Relaxed surfaces of ZrTc (Pm-3m)

Miller indices refer to the conventional cell with roughly a = 3.3 Å. A slab's termination, or an adsorbate's site, needn't be the most stable one. Unless it was free, the lattice is the bulk crystal's, which may come from another functional.

A (311) slab (30 Tc and 30 Zr atoms), relaxed in r2SCAN:
60
Lattice="8.0294 0 0 -2.6765 8.8769 0 0 0 29.8253" pbc="T T F"
Zr 0.141 0.093 7.632
Tc -1.254 4.457 8.035
Tc 2.43 0.734 8.206
Zr 5.294 1.654 8.544
Zr 4.128 6.058 8.555
Tc -0.144 2.475 8.985
Tc -1.412 6.755 8.98
Zr 2.559 3.189 9.51
Zr 1.264 7.658 9.49
Tc 4.015 8.484 9.829
Tc 5.373 4.045 9.915
Zr 1.304 0.39 10.537
Zr 0.03 4.854 10.532
Tc 2.721 5.651 10.841
Tc 4.016 1.229 10.88
Zr 6.657 2.011 11.484
Zr 5.333 6.45 11.496
Tc 1.345 2.827 11.91
Tc 0.022 7.271 11.906
Zr 2.667 8.069 12.427
Zr 3.983 3.622 12.474
Tc 6.679 4.436 12.934
Tc 5.336 8.873 12.957
Zr 2.675 0.8 13.449
Zr 1.337 5.253 13.445
Tc 5.342 1.609 13.922
Tc 3.997 6.05 13.927
Zr -0.001 2.42 14.428
Zr -1.341 6.859 14.425
Tc 2.676 3.231 14.91
Tc 1.339 7.664 14.915
Zr 5.356 4.035 15.4
Zr 4.016 8.474 15.398
Tc 1.349 0.408 15.904
Tc 0.017 4.845 15.898
Zr 4.016 1.217 16.377
Zr 2.678 5.641 16.38
Tc 6.709 2.021 16.869
Tc 5.365 6.458 16.891
Zr 1.348 2.825 17.398
Zr 0.032 7.273 17.351
Tc 3.993 3.623 17.919
Tc 2.67 8.068 17.916
Zr 0.035 0.006 18.341
Zr -1.318 4.444 18.329
Tc 2.676 0.788 18.946
Tc 1.293 5.243 18.984
Zr 5.387 1.628 19.288
Zr 3.985 6.04 19.293
Tc -1.358 6.849 19.911
Tc 0 2.41 19.996
Zr 2.751 3.236 20.335
Zr 1.455 7.706 20.315
Tc 5.427 4.14 20.845
Tc 4.158 8.419 20.84
Zr 1.397 0.363 21.281
Zr -0.113 4.836 21.27
Tc 4.261 1.284 21.619
Tc 5.268 6.437 21.791
Zr 6.55 1.924 22.194

A (110) slab (7 Tc and 7 Zr atoms), relaxed in r2SCAN:
14
Lattice="3.278 0 0 0 4.6358 0 0 0 28.9074" pbc="T T F"
Zr 0 0 7.556
Tc 1.639 2.318 7.573
Tc 1.639 0 9.784
Zr 0 2.318 9.83
Zr 0 0 12.147
Tc 1.639 2.318 12.128
Tc 1.639 0 14.454
Zr 0 2.318 14.454
Zr 0 0 16.761
Tc 1.639 2.318 16.779
Tc 1.639 0 19.123
Zr 0 2.318 19.077
Tc 1.639 2.318 21.334
Zr 0 0 21.351

A (311) slab (15 Tc and 15 Zr atoms), relaxed in r2SCAN with the first 12 atoms held:
30
Lattice="4.6358 0 0 2.3179 7.6876 0 0 0 29.3311" pbc="T T F"
Zr 2.318 0.699 11.948
Tc 2.318 3.494 12.442
Zr 2.318 6.29 12.936
Tc 4.636 1.398 13.43
Zr 4.636 4.193 13.924
Tc 4.636 6.989 14.418
Zr 2.318 2.097 14.913
Tc 2.318 4.892 15.407
Zr 0 0 15.901
Tc 4.636 2.795 16.395
Zr 4.636 5.591 16.889
Tc 2.318 0.699 17.384
Tc 2.318 3.657 7.562
Zr 4.636 1.542 8.004
Tc 4.636 4.067 8.506
Zr 4.636 6.916 9.002
Tc 2.318 2.141 9.37
Zr 2.318 4.941 10.016
Tc 4.636 0.06 10.32
Zr 4.636 2.789 11.013
Tc 4.636 5.626 11.367
Zr 2.318 3.523 17.874
Tc 2.318 6.279 18.436
Zr 4.636 1.421 18.803
Tc 4.636 4.19 19.473
Zr 4.636 7.067 19.826
Tc 2.318 2.112 20.381
Zr 2.318 4.914 20.76
Tc 4.636 0.206 21.158
Zr 4.636 2.61 21.706

A (320) slab (30 Tc and 30 Zr atoms), relaxed in r2SCAN:
60
Lattice="3.278 0 0 0 23.638 0 0 0 28.6373" pbc="T T F"
Tc 1.639 22.545 7.96
Zr 0 1.757 8.098
Zr 0 13.905 8.099
Tc 1.639 3.936 8.447
Tc 1.639 15.981 8.518
Zr 0 6.259 8.848
Zr 0 18.233 8.873
Tc 1.639 8.487 9.247
Tc 1.639 20.572 9.286
Zr 0 10.763 9.646
Zr 0 22.731 10.03
Tc 1.639 13.225 10.084
Tc 1.639 1.337 10.226
Zr 0 3.587 10.711
Zr 0 15.548 10.766
Tc 1.639 5.863 11.049
Tc 1.639 17.82 11.127
Zr 0 8.121 11.5
Zr 0 19.996 11.693
Tc 1.639 10.44 11.835
Tc 1.639 22.259 12.211
Zr 0 12.711 12.372
Zr 0 0.911 12.631
Tc 1.639 15.017 12.939
Tc 1.639 3.17 12.971
Zr 0 5.428 13.381
Zr 0 17.316 13.491
Tc 1.639 7.715 13.761
Tc 1.639 19.559 13.986
Zr 0 10.002 14.177
Zr 0 21.818 14.461
Tc 1.639 12.261 14.651
Tc 1.639 0.467 14.876
Zr 0 14.505 15.146
Zr 0 2.755 15.256
Tc 1.639 5.012 15.666
Tc 1.639 16.803 15.698
Zr 0 7.272 16.006
Zr 0 19.109 16.266
Tc 1.639 9.561 16.426
Tc 1.639 21.38 16.802
Zr 0 11.824 16.945
Zr 0 0.061 17.138
Tc 1.639 14 17.511
Tc 1.639 2.319 17.588
Zr 0 4.595 17.926
Zr 0 16.273 17.871
Tc 1.639 6.845 18.411
Zr 0 9.089 18.607
Tc 1.639 18.595 18.554
Zr 0 21.057 18.991
Tc 1.639 11.248 19.352
Tc 1.639 23.334 19.391
Zr 0 1.923 19.789
Zr 0 13.588 19.765
Tc 1.639 15.84 20.119
Tc 1.639 4.246 20.19
Zr 0 6.425 20.539
Zr 0 17.916 20.538
Tc 1.639 9.276 20.677

A (211) slab (12 Tc and 12 Zr atoms), relaxed in r2SCAN:
24
Lattice="4.6358 0 0 0 5.6777 0 0 0 29.7206" pbc="T T F"
Zr 0 0.012 7.629
Tc 0 2.77 7.728
Tc 2.318 0.936 8.817
Zr 2.318 3.746 8.85
Tc 0 4.747 10.119
Zr 0 1.896 10.205
Tc 2.318 2.847 11.507
Zr 2.318 5.671 11.514
Tc 0 0.947 12.858
Zr 0 3.789 12.855
Zr 2.318 1.894 14.196
Tc 2.318 4.73 14.189
Tc 0 2.84 15.532
Zr 0 5.676 15.525
Tc 2.318 0.946 16.862
Zr 2.318 3.782 16.866
Zr 0 1.899 18.207
Tc 0 4.723 18.213
Zr 2.318 5.674 19.516
Tc 2.318 2.823 19.601
Tc 0 0.957 20.904
Zr 0 3.824 20.87
Tc 2.318 4.8 21.993
Zr 2.318 1.88 22.092

A (320) slab (15 Tc and 15 Zr atoms), relaxed in r2SCAN with the first 12 atoms held:
30
Lattice="3.278 0 0 0 11.819 0 0 0 28.1827" pbc="T T F"
Zr 0 8.182 11.591
Tc 1.639 10.455 12.046
Zr 0 0.909 12.5
Tc 1.639 3.182 12.955
Zr 0 5.455 13.409
Tc 1.639 7.728 13.864
Zr 0 10.001 14.319
Tc 1.639 0.455 14.773
Zr 0 2.727 15.228
Tc 1.639 5 15.682
Zr 0 7.273 16.137
Tc 1.639 9.546 16.592
Tc 1.639 10.643 7.838
Zr 0 1.874 8.057
Tc 1.639 4.035 8.443
Zr 0 6.323 8.807
Tc 1.639 8.713 9.183
Zr 0 10.923 9.877
Tc 1.639 1.392 10.144
Zr 0 3.662 10.703
Tc 1.639 5.954 11.036
Zr 0 0.009 17.009
Tc 1.639 2.248 17.518
Zr 0 4.531 17.885
Tc 1.639 6.819 18.492
Zr 0 9.196 18.847
Tc 1.639 11.416 19.267
Zr 0 1.798 19.701
Tc 1.639 4.107 20.132
Zr 0 6.161 20.533

A (221) slab (28 Tc and 28 Zr atoms), relaxed in r2SCAN:
56
Lattice="7.3298 0 0 -2.9319 8.7958 0 0 0 30.2973" pbc="T T F"
Tc 0.887 0.282 7.855
Zr 1.485 2.878 8.186
Zr -0.035 7.387 8.188
Tc 3.629 1.232 8.682
Tc 2.23 5.599 8.747
Zr 4.474 3.913 9.098
Zr 2.949 8.331 9.167
Tc 6.609 2.159 9.639
Tc -2.196 6.643 9.645
Zr -0.005 4.874 10.245
Zr 1.476 0.499 10.349
Tc 2.213 3.18 10.736
Tc 0.732 7.574 10.74
Zr 4.413 1.488 11.321
Zr 2.938 5.85 11.292
Tc 5.134 4.151 11.795
Tc 3.654 8.553 11.865
Zr -0.005 2.461 12.45
Zr -1.47 6.821 12.437
Tc 0.733 5.128 12.943
Tc 2.209 0.74 12.997
Zr 2.946 3.431 13.51
Zr 1.474 7.817 13.502
Tc 5.138 1.717 14.056
Tc 3.664 6.107 14.052
Zr 5.859 4.398 14.618
Zr 4.392 8.791 14.618
Tc -0.733 7.076 15.144
Tc 0.733 2.697 15.153
Zr 2.938 0.982 15.679
Zr 1.471 5.375 15.679
Tc 3.666 3.666 16.246
Tc 2.192 8.056 16.241
Zr 5.856 1.956 16.795
Zr 4.384 6.342 16.787
Tc 0.723 0.237 17.301
Tc -0.733 4.646 17.354
Zr 0.005 7.312 17.847
Zr 1.47 2.952 17.86
Tc 3.676 1.22 18.432
Tc 2.196 5.623 18.502
Zr 4.392 3.923 19.006
Zr 2.917 8.285 18.977
Tc -0.732 2.199 19.557
Tc 5.117 6.593 19.562
Zr 1.456 0.478 19.948
Zr 0.005 4.899 20.052
Tc 2.196 3.13 20.652
Tc 0.72 7.614 20.659
Zr 4.381 1.442 21.131
Zr 2.856 5.86 21.199
Tc 5.1 4.175 21.55
Tc 3.7 8.541 21.616
Zr 0.035 2.386 22.109
Zr -1.485 6.896 22.112
Tc 2.045 0.695 22.442

A (111) slab (16 Tc and 16 Zr atoms), relaxed in r2SCAN:
32
Lattice="4.6358 0 0 0 8.0294 0 0 0 30.1404" pbc="T T F"
Tc 0 0.069 7.908
Zr 0 2.664 8.489
Zr 2.318 6.681 8.518
Tc 2.318 1.271 9.354
Tc 0 5.411 9.385
Zr 2.318 3.993 10.308
Zr 0 0.013 10.437
Tc 0 2.69 11.189
Tc 2.318 6.67 11.266
Zr 2.318 1.357 12.247
Zr 0 5.334 12.218
Tc 2.318 4.012 13.148
Tc 0 0.005 13.205
Zr 0 2.684 14.128
Zr 2.318 6.686 14.134
Tc 2.318 1.354 15.073
Tc 0 5.337 15.068
Zr 0 0.005 16.006
Zr 2.318 4.007 16.013
Tc 2.318 6.686 16.935
Tc 0 2.679 16.992
Zr 2.318 1.357 17.922
Zr 0 5.334 17.894
Tc 0 0.022 18.874
Tc 2.318 4.001 18.952
Zr 2.318 6.678 19.704
Zr 0 2.698 19.833
Tc 2.318 1.281 20.756
Tc 0 5.42 20.787
Zr 0 0.01 21.622
Zr 2.318 4.027 21.651
Tc 2.318 6.622 22.232

A (221) slab (14 Tc and 14 Zr atoms), relaxed in r2SCAN with the first 12 atoms held:
28
Lattice="4.6358 0 0 2.3179 6.9537 0 0 0 29.751" pbc="T T F"
Tc 2.318 6.181 11.871
Zr 2.318 0.773 12.417
Tc 4.636 2.318 12.963
Zr 2.318 3.863 13.51
Tc 4.636 5.408 14.056
Zr 0 0 14.602
Tc 2.318 1.545 15.149
Zr 4.636 3.091 15.695
Tc 2.318 4.636 16.241
Zr 4.636 6.181 16.788
Tc 4.636 0.773 17.334
Zr 2.318 2.318 17.88
Tc 4.636 0.826 7.878
Zr 2.318 2.332 8.122
Tc 4.636 3.791 8.673
Zr 2.318 5.417 9.142
Tc 2.318 0.038 9.552
Zr 4.636 1.556 10.305
Tc 2.318 3.109 10.741
Zr 4.636 4.655 11.307
Tc 4.636 3.865 18.471
Zr 2.318 5.408 18.983
Tc 2.318 -0.001 19.558
Zr 4.636 1.561 20.035
Tc 2.318 3.072 20.603
Zr 4.636 4.594 21.164
Tc 2.318 6.17 21.553
Zr 2.318 0.761 22.042
